Relaxed surfaces of TlAl3Gd4Ta2O16 (P21/c)

Miller indices refer to the conventional cell with roughly a = 22.2 Å, b = 5.3 Å, c = 5.3 Å, beta = 89.3°. A slab's termination, or an adsorbate's site, needn't be the most stable one. Unless it was free, the lattice is the bulk crystal's, which may come from another functional.

A (010) slab (12 Al, 16 Gd, 64 O, 8 Ta and 4 Tl atoms), relaxed in r2SCAN+rVV10 with the first 42 atoms held:
104
Lattice="5.3291 0 0 0.2935 22.168 0 0 0 25.5416" pbc="T T F"
O 5.232 5.544 11.047
O 5.493 12.569 11.146
O 5.537 20.318 11.062
Gd 2.447 1.845 11.412
Gd 2.705 16.639 11.428
Al 0 0 11.455
Al 5.336 3.701 11.454
Gd 2.918 5.529 11.482
Ta 5.35 7.853 11.457
Tl 2.811 11.084 11.455
Ta 0.273 14.315 11.453
Al 0.287 18.467 11.456
Gd 3.176 20.323 11.499
O 0.085 1.85 11.848
O 0.129 9.599 11.765
O 0.391 16.624 11.863
O 2.006 14.454 12.401
O 1.535 7.144 12.541
O 1.532 3.993 12.578
O 1.821 18.769 12.578
O 1.813 21.877 12.589
O 4.197 3.993 12.963
O 4.199 7.144 13
O 4.485 18.769 12.963
O 4.477 21.877 12.953
O 4.671 14.454 13.141
O 2.75 1.85 13.693
O 3.055 16.624 13.679
O 2.794 9.599 13.777
Gd 0.511 20.323 14.043
Al 2.665 0 14.086
Gd 5.111 1.845 14.13
Al 2.671 3.701 14.087
Gd 0.253 5.529 14.059
Ta 2.685 7.853 14.084
Tl 0.147 11.084 14.086
Ta 2.937 14.315 14.089
Gd 5.369 16.639 14.114
Al 2.951 18.467 14.086
O 2.829 12.569 14.396
O 2.567 5.544 14.494
O 2.873 20.318 14.48
O 4.658 15.014 7.691
O 4.159 7.187 7.845
O 4.362 3.762 7.93
O 4.666 18.603 7.913
O 4.68 22.108 7.907
O 2.502 13.168 8.154
O 2.568 16.751 8.234
O 2.455 1.845 8.404
Tl 0.728 11.478 8.396
O 2.646 9.589 8.523
Gd 5.339 1.856 8.636
Ta 3.088 14.79 8.63
Gd 0.303 16.738 8.703
Gd 5.388 5.525 8.792
Gd 0.382 20.37 8.789
Al 2.845 0.079 8.885
Al 2.821 3.623 8.915
Ta 2.779 7.849 8.876
Al 3.122 18.481 8.867
O 2.788 20.349 8.908
O 2.424 5.472 9.045
O 0.935 7.634 9.745
O 1.177 0.219 9.929
O 1.148 3.415 9.946
O 1.447 15.092 9.963
O 1.513 18.303 9.961
O 4.076 15.005 10.318
O 3.781 0.245 10.421
O 3.763 3.436 10.447
O 4.092 18.173 10.382
O 3.578 7.742 10.579
O 0.914 7.742 14.962
O 1.117 0.245 15.121
O 1.099 3.436 15.094
O 1.412 15.005 15.223
O 1.427 18.173 15.16
O 3.841 0.219 15.613
O 3.812 3.415 15.596
O 4.112 15.092 15.579
O 4.178 18.303 15.581
O 3.599 7.634 15.797
O 5.088 5.472 16.496
Al 0.156 3.623 16.626
O 5.452 20.349 16.633
Al 0.18 0.079 16.656
Gd 2.723 5.526 16.75
Ta 0.115 7.85 16.665
Al 0.457 18.481 16.675
Gd 2.968 16.738 16.839
Gd 3.046 20.37 16.752
Gd 2.673 1.856 16.905
Ta 0.423 14.789 16.912
O 5.311 9.591 17.016
O 5.12 1.845 17.136
Tl 3.392 11.479 17.145
O 5.232 16.751 17.308
O 5.167 13.168 17.387
O 1.697 3.762 17.611
O 2.001 18.603 17.628
O 2.015 22.108 17.635
O 1.493 7.188 17.697
O 1.993 15.014 17.85

A (11-1) slab (18 Al, 24 Gd, 96 O, 12 Ta and 6 Tl atoms), relaxed in r2SCAN+rVV10 with the first 59 atoms held:
156
Lattice="7.4896 0 0 -3.489 22.5173 0 0 0 26.3196" pbc="T T F"
Al 1.948 4.629 11.039
Al 5.692 4.63 11.04
O 6.025 2.768 11.143
O -1.875 16.145 11.115
O 2.706 15.581 11.198
O 0.077 4.965 11.257
O 3.81 1.226 11.376
Al 1.943 0.985 11.684
Al 5.688 0.985 11.684
O 1.727 2.866 11.694
Tl 0.198 12.244 11.684
Tl 3.943 12.244 11.684
O -1.33 21.622 11.674
O 0.076 0.745 11.992
O 0.319 19.523 12.112
O 5.18 8.907 12.17
O 1.862 21.72 12.225
O 2.272 8.343 12.254
Al -1.552 19.859 12.329
Al 2.194 19.859 12.328
O 2.555 18.006 12.439
O 0.343 16.416 12.637
O 4.075 20.205 12.55
Gd 0.293 6.785 12.713
O 2.244 5.246 12.83
Gd 4 6.792 12.752
O 5.437 4.66 12.931
Gd 3.714 3.098 13.023
Ta -1.559 15.768 13.046
Ta 2.182 15.769 13.049
O -1.763 18.108 13.01
Gd -0.091 3.109 13.084
O -1.421 13.998 13.062
O 5.45 1.6 13.474
O 0.107 9.144 13.495
O 1.889 14.075 13.496
O 2.227 1.028 13.581
O 2.299 11.07 13.559
O 4.082 16.002 13.56
O 5.952 7.038 14.045
Ta 2.006 9.376 14.006
Ta 5.748 9.377 14.009
O 5.609 11.147 13.993
Gd -3.21 22.036 13.971
Gd 0.474 22.047 14.032
O -1.249 20.485 14.124
O 1.945 19.899 14.225
Gd 0.189 18.353 14.303
Gd 3.895 18.36 14.341
O 3.845 8.729 14.418
O 0.114 4.941 14.505
O 1.634 7.14 14.616
Al 1.994 5.287 14.727
Al 5.74 5.286 14.726
O 2.327 3.425 14.83
O 1.917 16.802 14.801
O 3.869 5.622 14.943
O -0.992 16.238 14.885
O 0.112 1.883 15.063
O 0.192 0.668 7.74
Tl 4.232 12.362 7.893
Al 5.888 0.34 8.085
O 5.535 2.107 8.051
Tl 0.455 11.069 8.147
O 2.246 21.09 8.147
O 3.54 0.441 8.206
O -1.574 14.065 8.243
Al 1.797 0.178 8.265
O 1.466 8.037 8.514
O 2.314 13.829 8.561
O -1.214 17.381 8.565
O 4.044 19.004 8.627
O 5.916 7.579 8.676
Al 2.232 19.38 8.689
Al -1.618 19.24 8.763
O -1.736 21.03 8.752
O 0.305 19.422 8.918
O 4.045 15.935 9.034
O 1.658 4.13 9.14
O 1.965 17.437 9.128
Gd -0.109 2.606 9.25
O 5.898 4.69 9.167
Gd 0.206 6.192 9.156
Gd 4.109 6.194 9.167
Ta -1.558 15.627 9.171
Gd 3.785 2.426 9.378
Ta 2.181 15.446 9.365
O 1.609 1.045 9.837
O -1.396 10.43 9.779
O 0.307 15.455 9.848
O 5.906 0.371 9.945
O 3.839 8.476 9.873
Gd 0.459 21.406 10.074
Ta 1.956 8.654 10.216
O 1.753 10.476 10.159
Ta 5.747 8.713 10.261
O 2.211 6.399 10.45
Gd 4.115 21.377 10.36
O 2.401 19.77 10.494
Gd 3.921 17.784 10.628
O -1.767 19.148 10.602
Gd 0.224 17.821 10.653
O 3.821 4.311 10.818
O 0.058 8.053 10.777
O 5.344 6.493 11.01
Al 5.751 1.669 15.343
Al 1.995 1.698 15.379
O 5.525 3.519 15.41
O 2.494 22.269 15.41
O 3.893 1.38 15.679
Tl 0.489 13.258 15.666
O -1.8 22.381 15.83
O 1.444 9.63 15.859
O 4.12 20.236 15.869
O 5.941 8.953 15.995
Al -1.471 20.546 16.01
Al 2.234 20.487 15.991
Tl 4.089 13.01 16.09
O -1.114 18.744 16.102
Gd 0.13 7.482 16.249
O 0.398 20.921 16.2
O 4.142 17.177 16.326
Gd 4.07 7.491 16.405
O 5.931 5.961 16.482
O 1.747 5.211 16.575
O 1.963 18.806 16.575
O 2.443 14.762 16.817
Ta -1.545 16.44 16.798
Ta 2.249 16.545 16.848
Gd -0.069 3.683 16.894
Gd 3.774 3.852 16.857
O -1.862 14.76 17.243
O 0.354 16.718 17.162
O 6.01 1.521 17.268
O 1.773 2.133 17.253
Gd 0.205 0.068 17.427
Gd 4.215 0.153 17.487
O 2.007 11.781 17.521
O 1.991 7.789 17.626
Ta 1.907 10.025 17.637
O 3.873 9.688 17.758
Gd 0.14 18.908 17.943
Gd 4.035 18.95 17.93
O -1.642 20.699 17.941
O 2.455 21.15 17.889
Al 1.917 6.097 18.125
O 3.663 5.74 18.222
O 5.649 4.024 18.253
Al 5.856 5.76 18.326
O 0.102 9.765 18.298
O -1.697 17.645 18.401
O 0.222 5.758 18.529
O 5.628 7.548 18.5
O 2.604 17.352 18.548
Ta 5.677 9.417 18.551
O 5.409 9.879 20.188

A (111) slab (18 Al, 24 Gd, 96 O, 12 Ta and 6 Tl atoms), relaxed in r2SCAN+rVV10 with the first 61 atoms held:
156
Lattice="7.4896 0 0 -3.583 22.4486 0 0 0 26.4194" pbc="T T F"
O -1.857 16.032 11.08
O 3.981 18.164 11.334
O 0.227 21.892 11.388
O 1.768 19.702 11.525
Tl 0.151 10.339 11.599
Tl 3.896 10.339 11.599
Al -1.64 21.563 11.599
Al 2.105 21.563 11.599
O 6.025 0.976 11.674
O 3.982 21.235 11.811
O 3.812 2.514 11.865
O 2.16 4.646 12.119
O 1.727 0.888 12.226
Al 1.948 2.768 12.187
Al 5.692 2.768 12.188
O -1.086 13.65 12.236
O 3.805 6.816 12.291
O 1.823 14.211 12.343
Gd 0.095 15.839 12.382
Gd 3.801 15.833 12.42
O 0.077 3.014 12.503
O 5.332 4.555 12.692
O 1.851 17.325 12.815
Ta 1.956 6.867 12.853
Ta 5.704 6.868 12.85
O -1.343 17.912 12.913
O 0.053 6.121 13.027
O 5.997 8.614 12.985
Gd 0.38 19.417 13.339
Gd 4.186 19.427 13.278
O 1.818 8.545 13.42
O -1.356 20.98 13.404
O 2.277 11.543 13.477
O 1.867 21.556 13.492
Gd -0.091 0.661 13.619
Gd 3.714 0.671 13.558
O 5.587 11.474 13.912
O 4.041 13.967 13.869
O 5.437 2.176 13.984
Ta -1.609 13.22 14.046
Ta 2.138 13.22 14.043
O 2.244 2.762 14.081
O -1.237 15.533 14.204
O 4.017 17.074 14.394
Gd 4 4.249 14.515
Gd 0.293 4.255 14.476
O 2.272 5.877 14.553
O 0.29 13.272 14.605
O 5.18 6.438 14.66
Al -1.597 17.32 14.708
Al 2.146 17.319 14.71
O 2.367 19.2 14.67
O 1.935 15.442 14.777
O 0.283 17.573 15.032
O 4.019 21.302 15.085
O -1.93 19.112 15.223
Tl 0.198 9.749 15.297
Tl 3.943 9.749 15.297
Al -1.593 20.973 15.297
Al 2.152 20.973 15.297
O 2.327 0.386 15.371
Tl 4.068 10.341 7.795
O 3.876 22.028 7.787
O 5.402 8.448 7.906
O 0.414 21.977 8.032
Al -1.727 22.137 8.008
O 1.997 1.51 8.105
O 5.543 5.18 8.132
Tl 0.494 10.91 8.132
O -1.566 20.347 8.071
Al 2.16 22.323 8.125
O 5.663 1.582 8.513
O 0.08 3.401 8.539
O 2.241 14.75 8.507
Al 1.919 3.325 8.617
Al 5.712 3.412 8.596
O 0.145 6.964 8.568
O 2.142 8.96 8.634
O -1.815 14.9 8.662
O 3.798 3.364 8.806
Ta 5.725 6.896 8.825
Gd -0.077 16.36 8.926
Gd 3.855 16.439 8.988
O -1.849 17.788 9.117
O 2.371 18.359 9.115
O 1.959 5.151 9.162
Ta 1.938 7.21 9.206
Gd 4.198 20.024 9.44
O 3.825 6.89 9.477
Gd 0.277 20.127 9.464
O 2.309 21.497 9.722
Gd 3.659 1.285 9.846
O -1.448 12.093 9.769
Gd 0.064 1.328 9.865
O 1.788 12.157 9.936
O -1.864 22.16 9.863
Ta 2.076 13.93 10.202
Ta -1.65 13.807 10.282
O 0.213 14.61 10.269
O 1.718 2.783 10.375
O 5.884 3.442 10.437
O 2.445 16.138 10.635
Gd 0.241 4.798 10.717
Gd 3.923 4.81 10.699
O 3.97 13.906 10.743
O 0.229 17.637 10.698
O 6.029 6.508 10.773
O 1.371 7.226 10.978
Al -1.648 17.937 11.035
Al 2.103 17.98 11.007
O -1.42 19.781 10.96
O 0.113 1.85 15.621
O 0.275 20.68 15.56
O 5.453 0.299 15.864
Al 5.7 2.119 15.886
Al 1.98 2.151 15.868
O 6.027 3.942 15.879
O 2.818 13.003 15.872
O -1.852 13.643 16.041
Gd 3.927 15.247 15.985
O 3.862 2.422 16.219
O 1.622 3.879 16.285
O 0.063 6.014 16.29
Gd 0.121 15.2 16.342
O -1.808 16.747 16.461
O 3.829 5.416 16.555
Ta 5.655 6.273 16.648
O 2.485 17.437 16.561
Ta 1.979 6.164 16.668
O 2.234 7.883 16.832
Gd 0.261 18.73 16.994
O -1.574 11.207 17.129
Gd 4.188 18.946 17.121
Gd -0.004 0.084 17.19
Gd 3.6 0.062 17.197
O 5.502 7.928 17.152
O 2.478 20.574 17.224
O -1.799 21.076 17.193
O 2.024 10.906 17.31
O 2.305 14.847 17.546
Ta 2.258 12.62 17.644
O 1.871 1.607 17.736
O 6.011 1.993 17.835
Gd -0.033 3.739 17.829
Ta -1.658 12.848 17.789
O 0.333 13.087 17.932
Gd 3.754 3.813 18.022
Al 2.285 16.499 18.102
O 0.552 16.796 18.176
O 5.692 5.082 18.273
O -1.626 14.933 18.271
Al -1.828 16.691 18.314
O 1.941 5.196 18.39
O -1.476 18.468 18.35
O 3.994 12.737 18.506
O 3.877 17.004 18.648

A (11-1) slab (18 Al, 24 Gd, 96 O, 12 Ta and 6 Tl atoms), relaxed in r2SCAN+rVV10 with the first 58 atoms held:
156
Lattice="7.4896 0 0 -3.489 22.5173 0 0 0 28.0673" pbc="T T F"
O 5.45 1.6 12.137
O 2.227 1.028 12.244
O 0.107 9.144 12.158
O 2.299 11.07 12.222
O 1.889 14.075 12.159
O 4.082 16.002 12.223
Gd -3.21 22.036 12.634
O 5.952 7.038 12.708
Ta 2.006 9.376 12.669
Ta 5.748 9.377 12.672
O 5.609 11.147 12.656
Gd 0.474 22.047 12.695
O -1.249 20.485 12.787
O 1.945 19.899 12.888
Gd 0.189 18.353 12.966
Gd 3.895 18.36 13.004
O 3.845 8.729 13.081
O 0.114 4.941 13.168
O 1.634 7.14 13.279
Al 1.994 5.287 13.39
Al 5.74 5.286 13.389
O 2.327 3.425 13.493
O -0.992 16.238 13.548
O 1.917 16.802 13.464
O 3.869 5.622 13.606
O 0.112 1.883 13.726
Al 1.99 1.642 14.034
Al 5.735 1.642 14.034
O 5.519 3.523 14.043
Tl 0.245 12.901 14.034
Tl 3.99 12.901 14.034
O 2.461 22.279 14.024
O 3.868 1.402 14.341
O 1.482 9.564 14.52
O 4.111 20.18 14.461
O 6.064 9 14.603
O -1.836 22.377 14.575
Al -1.503 20.516 14.678
Al 2.24 20.516 14.679
O -1.143 18.663 14.788
O 0.377 20.862 14.9
O 4.135 17.073 14.986
Gd 0.302 7.449 15.101
Gd 4.085 7.442 15.063
O 6.036 5.903 15.18
O 1.739 5.317 15.28
Gd 0.017 3.755 15.372
Gd 3.7 3.766 15.433
O 2.371 14.655 15.411
Ta -1.515 16.426 15.399
Ta 2.232 16.425 15.396
O 2.028 18.765 15.359
O 1.753 2.257 15.824
O 3.899 9.8 15.844
O -1.809 14.732 15.845
O 6.019 1.685 15.93
O -1.398 11.727 15.909
O 0.384 16.659 15.91
O 5.565 8.877 7.541
O 2.081 8.882 7.596
Gd 3.839 5.47 7.652
O 1.81 5.861 8.403
O 5.801 5.86 8.508
O 5.769 0.16 8.572
Ta 1.922 7.8 8.94
Ta 5.685 7.898 8.967
Gd 0.566 21.4 9.042
O -1.492 22.3 9.026
O 3.821 7.177 9.111
O 2.395 19.723 9.13
Gd 3.995 21.337 9.144
O -2.095 19.411 9.185
O 3.734 4.306 9.329
O 0.056 7.751 9.411
Gd 3.848 17.746 9.418
Tl 4.345 13.742 9.594
O -2.092 16.106 9.746
Al 5.859 4.524 9.778
Al 1.851 4.58 9.808
O 2.671 15.706 9.811
O 5.92 2.786 9.924
Al 5.69 0.992 10.23
O 0.1 4.839 10.17
O 3.816 1.002 10.278
Al 1.989 1.054 10.282
O 1.798 2.847 10.254
O 0.152 0.768 10.653
O 5.308 8.685 10.705
Tl 0.618 12.514 10.685
O 2.222 8.313 10.834
O 0.21 19.916 10.807
Al -1.577 19.627 10.899
Al 2.123 19.852 10.989
O 2.059 21.716 10.957
O 2.579 18.07 11.2
O 4.18 20.252 11.26
O 2.275 5.307 11.431
O 0.346 16.469 11.363
O 5.322 4.874 11.488
Gd 0.256 6.754 11.533
O -1.337 14.036 11.511
Ta -1.524 15.852 11.525
Gd 3.799 3.02 11.595
Gd 3.929 6.866 11.599
Ta 2.177 15.795 11.613
Gd -0.038 2.976 11.722
O -1.783 18.064 11.695
Gd 4.046 0.306 16.35
O 1.809 11.807 16.435
Gd 0.18 0.242 16.503
O 2.341 7.694 16.495
Ta 1.998 9.999 16.499
Ta 5.802 10.003 16.471
Gd 4.057 18.934 16.468
Gd 0.232 19.048 16.533
O -1.787 20.498 16.638
O 2.659 20.924 16.596
O 0.152 9.352 16.697
O 3.901 5.584 16.786
O 5.389 7.787 16.851
Al 5.832 6.012 17.037
O 6.016 4.076 17.126
Al 2.026 5.987 17.185
O 0.198 6.094 17.218
O -1.724 17.495 17.235
Tl -0.152 13.275 17.383
O 2.681 17.112 17.361
O 3.862 2.504 17.483
Al 1.975 2.304 17.609
O 2.211 0.466 17.769
Al 5.812 2.277 17.921
O 1.883 4.096 17.911
O 0.388 20.958 17.899
O 0.2 2.17 17.977
O 5.551 0.482 18.178
O 2.519 9.834 18.309
O 5.274 10.13 18.252
Al -1.353 21.247 18.253
Al 2.104 21.265 18.303
Tl 3.681 12.126 18.402
Gd 3.907 8.103 18.491
O 0.448 18.052 18.656
O -3.201 21.511 18.748
Gd 3.987 4.527 18.879
O 5.575 6.048 18.901
Gd -0.133 4.558 18.954
O 2.565 6.365 18.952
O 4.169 18.631 18.953
Ta 2.308 17.9 19.098
Ta -1.419 18.011 19.13
O 5.693 3.192 19.524
O 2.193 19.945 19.567
O -1.303 19.943 19.666
Gd 4.161 20.335 20.414
O -1.584 16.938 20.481
O 2.429 16.917 20.519

A (110) slab (18 Al, 24 Gd, 96 O, 12 Ta and 6 Tl atoms), relaxed in r2SCAN+rVV10 with the first 100 atoms held:
156
Lattice="5.3291 0 0 0.2935 22.7841 0 0 0 33.5892" pbc="T T F"
Al 2.951 16.753 12.102
Ta 5.35 5.817 12.213
O 1.532 1.802 12.412
O 1.423 13.152 12.364
Gd 0.511 18.568 12.489
O 4.197 1.714 12.787
O 4.088 13.046 12.81
O 0.129 7.445 12.915
O 2.873 18.463 12.912
Tl 2.811 8.961 12.957
O 0.164 10.477 12.999
Al 2.958 20.353 12.957
O 3.043 22.243 13.002
O 1.535 4.876 13.104
O 1.426 16.208 13.127
Gd 5.405 22.138 13.425
O 4.091 16.119 13.502
O 4.199 4.77 13.55
Ta 0.273 12.105 13.701
Al 2.671 1.169 13.813
O 1.439 20.374 14.127
Gd 0.253 2.955 14.208
Gd 2.705 14.372 14.214
O 4.103 20.29 14.481
O 2.567 2.869 14.634
O 0.391 14.257 14.633
O 2.006 12.022 14.655
Al 0.287 16.145 14.663
O 5.537 18.036 14.707
O 1.137 0.617 14.835
Ta 2.685 5.21 14.769
O 2.794 6.98 14.873
Gd 3.176 17.94 15.133
O 3.802 0.528 15.209
O 4.671 11.851 15.376
Tl 0.147 8.353 15.517
Al 0.293 19.745 15.517
O 0.952 4.856 15.659
O 1.821 16.179 15.825
Gd 2.74 21.551 15.901
O 2.829 9.726 16.161
O 4.485 16.09 16.199
Ta 2.937 11.496 16.265
O 0.379 21.454 16.327
Al 0.007 0.562 16.371
O 5.232 2.45 16.401
O 3.616 4.685 16.379
O 3.055 13.837 16.4
O 1.813 19.2 16.553
Gd 2.918 2.335 16.821
Gd 5.369 13.751 16.827
O 4.477 19.116 16.907
Al 2.951 15.537 17.222
Ta 5.35 4.602 17.333
O 1.532 0.587 17.532
O 1.423 11.936 17.484
Gd 0.511 17.352 17.609
O 4.197 0.498 17.907
O 4.088 11.83 17.931
O 0.129 6.229 18.035
O 2.873 17.247 18.033
Tl 2.811 7.745 18.077
O 0.164 9.262 18.119
Al 2.958 19.137 18.077
O 3.043 21.028 18.122
O 1.535 3.661 18.224
O 1.426 14.993 18.248
Gd 5.405 20.923 18.546
O 4.091 14.904 18.622
O 4.199 3.555 18.671
Ta 0.273 10.889 18.822
Al 2.965 22.738 18.933
O 1.439 19.159 19.248
Gd 0.253 1.739 19.328
Gd 2.705 13.156 19.334
O 4.103 19.075 19.602
O 2.567 1.653 19.755
O 2.006 10.806 19.776
O 0.391 13.041 19.754
Al 0.287 14.929 19.783
O 5.537 16.821 19.828
Ta 2.685 3.995 19.889
O 2.794 5.764 19.993
O 1.431 22.185 19.955
Gd 3.176 16.724 20.253
O 4.095 22.096 20.33
O 4.671 10.635 20.496
Tl 0.147 7.138 20.637
Al 0.293 18.53 20.637
O 0.952 3.64 20.779
O 1.821 14.963 20.945
Gd 2.74 20.335 21.021
O 2.829 8.511 21.282
O 4.485 14.874 21.32
Ta 2.937 10.28 21.386
O 0.379 20.239 21.447
O 5.232 1.234 21.521
O 3.616 3.469 21.499
O 3.055 12.622 21.52
Al 0.3 22.13 21.491
O 4.053 14.309 7.756
O 0.19 11.787 7.967
Ta 5.445 13.442 8.598
O 3.905 17.609 8.658
Gd 2.875 15.699 9.082
O 0.52 15.681 9.287
O 1.961 13.439 9.516
Al 5.451 17.487 9.628
O 0.526 19.316 9.563
O 3.914 21.305 9.557
Gd 2.941 19.28 9.815
Tl 0.249 10.176 9.994
O 3.655 1.972 10.31
O 4.682 13.12 10.293
Al 5.46 20.925 10.46
O 1.806 17.396 10.711
Gd 2.624 0.058 10.804
O 2.74 11.027 10.908
O 0.502 22.779 10.925
O 0.453 3.656 11.1
O 3.875 5.754 11.112
Ta 2.878 12.8 11.092
O 4.525 17.264 11.172
Al 5.227 1.883 11.281
O 3.105 15.073 11.272
O 1.769 20.515 11.449
Gd 2.745 3.631 11.473
Gd 5.416 15.028 11.68
O 4.507 20.352 11.893
O 1.852 18.048 21.592
Gd 2.902 1.134 21.892
Gd 0.485 12.493 21.949
O 4.466 17.946 22.067
Al 2.866 14.408 22.275
Ta 5.316 3.284 22.502
O 1.6 10.703 22.62
O 1.822 22.155 22.611
Gd 0.366 16.041 22.92
O 4.391 21.937 22.985
Al 2.81 17.837 23.122
O 3.201 16.019 23.195
O 1.35 14.003 23.26
O 1.511 2.291 23.431
O 0.1 4.762 23.465
O 3.148 19.685 23.535
Gd 5.548 19.617 23.638
O 4.115 2.174 23.717
Al 2.803 21.476 24
O 1.262 17.74 24.101
Gd 5.327 0.327 24.549
O 1.257 21.131 24.899
O 3.059 0.165 25.111
Ta 2.546 2.102 25.127
O 0.904 1.822 25.956
O 3.241 3.434 26.094
Tl 0.078 4.568 26.076

A (110) slab (24 Al, 32 Gd, 128 O, 16 Ta and 8 Tl atoms), relaxed in r2SCAN+rVV10 with the first 100 atoms held:
208
Lattice="5.3291 0 0 0.2935 22.7841 0 0 0 38.7095" pbc="T T F"
O 2.567 2.869 14.634
O 0.391 14.257 14.633
O 2.006 12.022 14.655
Al 0.287 16.145 14.663
O 5.537 18.036 14.707
O 1.137 0.617 14.835
Ta 2.685 5.21 14.769
O 2.794 6.98 14.873
Gd 3.176 17.94 15.133
O 3.802 0.528 15.209
O 4.671 11.851 15.376
Tl 0.147 8.353 15.517
Al 0.293 19.745 15.517
O 0.952 4.856 15.659
O 1.821 16.179 15.825
Gd 2.74 21.551 15.901
O 2.829 9.726 16.161
O 4.485 16.09 16.199
Ta 2.937 11.496 16.265
O 0.379 21.454 16.327
Al 0.007 0.562 16.371
O 5.232 2.45 16.401
O 3.616 4.685 16.379
O 3.055 13.837 16.4
O 1.813 19.2 16.553
Gd 2.918 2.335 16.821
Gd 5.369 13.751 16.827
O 4.477 19.116 16.907
Al 2.951 15.537 17.222
Ta 5.35 4.602 17.333
O 1.532 0.587 17.532
O 1.423 11.936 17.484
Gd 0.511 17.352 17.609
O 4.197 0.498 17.907
O 4.088 11.83 17.931
O 0.129 6.229 18.035
O 2.873 17.247 18.033
Tl 2.811 7.745 18.077
O 0.164 9.262 18.119
Al 2.958 19.137 18.077
O 3.043 21.028 18.122
O 1.535 3.661 18.224
O 1.426 14.993 18.248
Gd 5.405 20.923 18.546
O 4.091 14.904 18.622
O 4.199 3.555 18.671
Ta 0.273 10.889 18.822
Al 2.965 22.738 18.933
O 1.439 19.159 19.248
Gd 0.253 1.739 19.328
Gd 2.705 13.156 19.334
O 4.103 19.075 19.602
O 2.567 1.653 19.755
O 2.006 10.806 19.776
O 0.391 13.041 19.754
Al 0.287 14.929 19.783
O 5.537 16.821 19.828
Ta 2.685 3.995 19.889
O 2.794 5.764 19.993
O 1.431 22.185 19.955
Gd 3.176 16.724 20.253
O 4.095 22.096 20.33
O 4.671 10.635 20.496
Tl 0.147 7.138 20.637
Al 0.293 18.53 20.637
O 0.952 3.64 20.779
O 1.821 14.963 20.945
Gd 2.74 20.335 21.021
O 2.829 8.511 21.282
O 4.485 14.874 21.32
Ta 2.937 10.28 21.386
O 0.379 20.239 21.447
O 5.232 1.234 21.521
O 3.616 3.469 21.499
O 3.055 12.622 21.52
Al 0.3 22.13 21.491
O 1.813 17.984 21.673
Gd 2.918 1.119 21.941
Gd 5.369 12.536 21.947
O 4.477 17.9 22.027
Al 2.951 14.322 22.342
Ta 5.35 3.386 22.453
O 1.423 10.721 22.604
Gd 0.511 16.136 22.729
O 1.826 22.155 22.653
O 4.49 22.067 23.027
O 4.088 10.615 23.051
O 0.129 5.014 23.156
Tl 2.811 6.53 23.198
O 0.164 8.046 23.24
O 2.873 16.031 23.153
Al 2.958 17.922 23.198
O 3.043 19.812 23.242
O 1.535 2.445 23.344
O 1.426 13.777 23.368
O 4.091 13.688 23.743
Gd 5.405 19.707 23.666
O 4.199 2.339 23.791
Ta 0.273 9.674 23.942
Al 2.965 21.522 24.053
O 4.101 14.325 7.736
O 5.424 11.731 7.987
Ta 5.443 13.387 8.591
O 3.913 17.618 8.672
Gd 2.891 15.689 9.054
O 0.527 15.726 9.332
O 1.956 13.448 9.474
O 0.56 19.338 9.538
O 3.91 21.279 9.53
Al 5.459 17.513 9.651
Gd 2.933 19.264 9.806
Tl 5.296 10.05 10.077
O 3.64 1.901 10.347
O 4.664 13.146 10.289
Al 5.449 20.905 10.442
O 1.809 17.444 10.749
Gd 2.889 22.764 10.784
O 2.741 11.046 10.9
O 0.468 22.744 10.907
O 3.641 5.423 10.957
O 0.419 3.618 11.085
Ta 2.862 12.815 11.077
O 3.122 15.122 11.242
O 4.533 17.346 11.202
Al 5.181 1.791 11.306
O 1.782 20.551 11.465
Gd 2.685 3.505 11.583
Gd 5.432 15.076 11.649
O 0.492 7.111 11.752
Ta 5.22 5.424 11.902
O 4.517 20.35 11.887
Al 2.971 16.807 12.108
O 1.454 1.68 12.404
O 1.414 13.22 12.353
Gd 0.556 18.606 12.532
Tl 2.371 8.668 12.569
O 4.205 1.762 12.848
O 4.068 13.036 12.774
O 0.239 10.516 12.921
O 2.864 18.498 12.95
Al 2.987 20.373 12.967
O 3.133 22.269 13
O 1.452 16.214 13.139
O 1.513 4.832 13.154
Gd 5.476 22.156 13.392
O 4.216 4.819 13.503
O 4.099 16.121 13.511
Ta 0.258 12.128 13.681
Al 2.682 1.172 13.826
O 1.458 20.41 14.141
Gd 0.268 2.98 14.249
Gd 2.723 14.369 14.209
O 4.117 20.306 14.501
Gd 0.242 0.545 24.448
O 1.449 17.943 24.351
Gd 2.776 11.957 24.481
O 4.122 17.863 24.72
O 2.573 0.43 24.845
O 2.034 9.542 24.859
O 0.496 11.836 24.879
Al 0.317 13.724 24.907
O 0.201 15.608 24.934
Ta 2.68 2.769 25.045
O 2.847 4.534 25.106
O 1.462 20.942 25.086
Gd 3.22 15.517 25.337
O 4.113 20.841 25.428
O 4.664 9.554 25.645
Al 0.323 17.293 25.744
O 1.876 13.779 25.971
O 1.024 2.35 26.053
Tl 5.005 5.792 26.068
Gd 2.807 19.087 26.158
O 4.478 13.615 26.409
Ta 2.836 9.165 26.521
O 3.696 2.206 26.587
O 3.098 7.408 26.646
O 0.459 18.99 26.561
Al 0.303 20.864 26.59
O 5.517 22.716 26.633
O 1.86 16.788 26.704
O 3.207 11.427 26.889
Gd 3.176 22.659 26.99
Gd 0.239 11.343 27.068
O 4.46 16.738 27.165
Al 2.813 13.212 27.411
O 1.412 9.531 27.64
Ta 5.318 1.988 27.704
O 1.821 20.908 27.757
Gd 0.288 14.834 28.057
O 4.38 20.638 28.083
Al 2.794 16.592 28.239
O 1.278 12.85 28.331
O 3.243 14.788 28.333
O 1.498 0.969 28.602
O 0.059 3.452 28.695
O 3.148 18.414 28.675
Gd 5.547 18.369 28.746
O 4.08 0.874 28.843
Al 2.802 20.197 29.13
O 1.253 16.489 29.22
Gd 0.3 21.822 29.636
O 1.253 19.856 30.027
Ta 2.552 0.761 30.299
O 3.38 21.629 30.259
O 0.904 0.486 31.109
O 3.272 2.06 31.289
Tl 0.09 3.216 31.304
